Relaxed structures: P-3m1 La2O2S(01-11) on Fd-3m Si(110)

2 cells of La2O2S(01-11) on 3 of Si(110), with [2-1-10] along [1-10]; the film is strained by +4.9% and −5.0% in the plane and +0.6% along its normal. The learned potential PET-MAD placed the film on the substrate, for up to three pairs of terminations. DFT then relaxed up to 6 Å on each side of the interface, with the rest of the substrate held and the rest of the film rigid, and the same atoms of each slab alone.

The interface (6 H, 24 La, 24 O, 12 S and 72 Si atoms), relaxed in r2SCAN+rVV10:
138
Lattice="3.8403 0 0 0 16.293 0 0 0 56" pbc="T T F"
H 0.008 2.223 7.29
H 1.932 4.58 7.29
H 0.008 7.654 7.29
H 1.932 10.011 7.29
H 0.008 13.085 7.29
H 1.932 15.443 7.29
Si 1.927 0.02 8.505
Si 0.008 1.355 8.507
Si 1.927 5.451 8.505
Si 0.008 6.786 8.507
Si 1.927 10.882 8.505
Si 0.008 12.217 8.507
Si 0.006 2.723 10.406
Si 1.927 4.077 10.405
Si 0.006 8.154 10.406
Si 1.927 9.508 10.405
Si 0.006 13.585 10.406
Si 1.927 14.939 10.405
Si 1.922 0.004 12.32
Si 0.004 1.359 12.319
Si 1.922 5.435 12.32
Si 0.004 6.79 12.319
Si 1.922 10.866 12.32
Si 0.004 12.221 12.319
Si 0 2.716 14.233
Si 1.92 4.073 14.233
Si 0 8.146 14.233
Si 1.92 9.504 14.233
Si 0 13.578 14.233
Si 1.92 14.935 14.233
Si 1.92 0 16.153
Si 0 1.358 16.153
Si 1.92 5.431 16.153
Si 0 6.789 16.153
Si 1.92 10.862 16.153
Si 0 12.22 16.153
Si 0 2.716 18.073
Si 1.92 4.073 18.073
Si 0 8.146 18.073
Si 1.92 9.504 18.073
Si 0 13.578 18.073
Si 1.92 14.935 18.073
Si 1.92 0 19.993
Si 0 1.358 19.993
Si 1.92 5.431 19.993
Si 0 6.789 19.993
Si 1.92 10.862 19.993
Si 0 12.22 19.993
Si 0 2.716 21.914
Si 1.92 4.073 21.914
Si 0 8.146 21.914
Si 1.92 9.504 21.914
Si 0 13.578 21.914
Si 1.92 14.935 21.914
Si 1.92 0 23.834
Si 0 1.358 23.834
Si 1.92 5.431 23.834
Si 0 6.789 23.834
Si 1.92 10.862 23.834
Si 0 12.22 23.834
Si 0 2.726 25.72
Si 1.92 4.074 25.758
Si 0 8.155 25.759
Si 1.92 9.517 25.765
Si 0 13.553 25.797
Si 1.92 14.928 25.77
Si 0 1.351 27.604
Si 1.921 5.467 27.649
Si 0 6.825 27.698
Si 1.92 10.833 27.737
Si 1.92 16.288 27.694
Si 0 12.205 27.76
Si 3.84 2.778 29.415
Si 1.92 9.232 29.437
Si 1.919 4.106 29.594
Si 3.84 13.71 29.587
Si 1.919 15.111 29.714
Si 0 7.955 29.77
O 1.919 4.875 31.098
O 3.839 12.94 31.107
La 1.919 11.955 32.164
La 3.839 3.867 32.285
La 1.919 7.385 32.355
La 3.839 15.564 32.406
S 1.919 1.615 32.471
S 3.839 9.737 32.492
O 3.839 6.123 33.196
O 1.919 14.268 33.18
O 1.919 11.633 34.489
O 3.839 3.483 34.582
La 1.918 2.281 35.328
La 3.838 10.433 35.303
S 1.918 8.041 35.42
S 3.839 16.177 35.42
La 3.839 5.7 35.646
La 1.919 13.818 35.6
O 1.919 4.519 36.45
O 3.839 12.647 36.424
O 1.916 1.792 37.653
O 3.836 9.938 37.653
La 3.837 0.618 38.433
La 1.917 8.765 38.433
S 3.838 6.372 38.61
S 1.917 14.519 38.61
La 1.921 3.975 38.792
La 0.001 12.122 38.792
O 0 2.802 39.576
O 1.92 10.948 39.576
O 3.836 0.136 40.796
O 1.916 8.283 40.796
La 3.837 7.109 41.576
La 1.917 15.255 41.576
S 1.917 4.717 41.754
S 3.838 12.863 41.754
La 0.001 2.32 41.936
La 1.921 10.466 41.936
O 1.92 1.146 42.719
O 0 9.293 42.719
O 3.836 6.627 43.939
O 1.916 14.774 43.939
La 1.916 5.453 44.672
La 3.836 13.599 44.672
S 3.836 3.059 44.878
S 1.915 11.206 44.878
La 1.917 0.679 45.096
La 3.837 8.826 45.096
O 1.918 7.643 45.853
O 3.838 15.789 45.853
O 1.918 4.92 46.963
O 3.838 13.066 46.963
La 3.836 3.82 47.756
La 1.915 11.966 47.756
S 1.918 1.476 48.075
S 3.838 9.622 48.075
La 1.918 7.124 48.171
La 3.838 15.27 48.171
O 3.839 5.98 48.753
O 1.919 14.126 48.753

The strained slab of P-3m1 La2O2S(01-11) alone (24 La, 24 O and 12 S atoms), relaxed in r2SCAN+rVV10:
60
Lattice="3.8403 0 0 0 16.293 0 0 0 30.24" pbc="T T F"
O 1.913 5.114 6.519
O 3.833 13.261 6.519
La 3.833 3.973 7.113
La 1.913 12.119 7.113
S 1.913 1.476 7.208
S 3.833 9.623 7.208
La 1.913 7.28 7.525
La 3.833 15.426 7.525
O 3.833 6.176 8.313
O 1.913 14.322 8.313
O 3.833 3.436 9.435
O 1.913 11.582 9.435
La 1.913 2.252 10.192
La 3.833 10.399 10.192
S 1.913 8.014 10.408
S 3.833 16.16 10.408
La 3.833 5.632 10.622
La 1.913 13.778 10.622
O 1.913 4.448 11.374
O 3.834 12.595 11.373
O 1.911 1.774 12.584
O 3.831 9.921 12.584
La 3.832 0.6 13.364
La 1.912 8.747 13.364
S 3.832 6.354 13.542
S 1.912 14.501 13.542
La 1.916 3.957 13.724
La 3.836 12.104 13.724
O 3.835 2.784 14.507
O 1.915 10.93 14.507
O 3.831 0.118 15.728
O 1.911 8.265 15.728
La 3.832 7.091 16.507
La 1.912 15.237 16.507
S 1.912 4.699 16.685
S 3.832 12.845 16.685
La 3.836 2.302 16.867
La 1.916 10.448 16.867
O 1.915 1.128 17.65
O 3.835 9.275 17.65
O 3.831 6.609 18.871
O 1.911 14.756 18.871
La 1.91 5.435 19.603
La 3.831 13.581 19.603
S 3.83 3.042 19.81
S 1.91 11.188 19.81
La 1.912 0.661 20.027
La 3.832 8.808 20.027
O 1.913 7.625 20.784
O 3.833 15.771 20.784
O 1.913 4.902 21.894
O 3.833 13.049 21.894
La 3.83 3.802 22.688
La 1.91 11.948 22.688
S 1.913 1.458 23.006
S 3.833 9.604 23.006
La 1.913 7.106 23.102
La 3.833 15.252 23.102
O 3.833 5.962 23.684
O 1.913 14.108 23.684
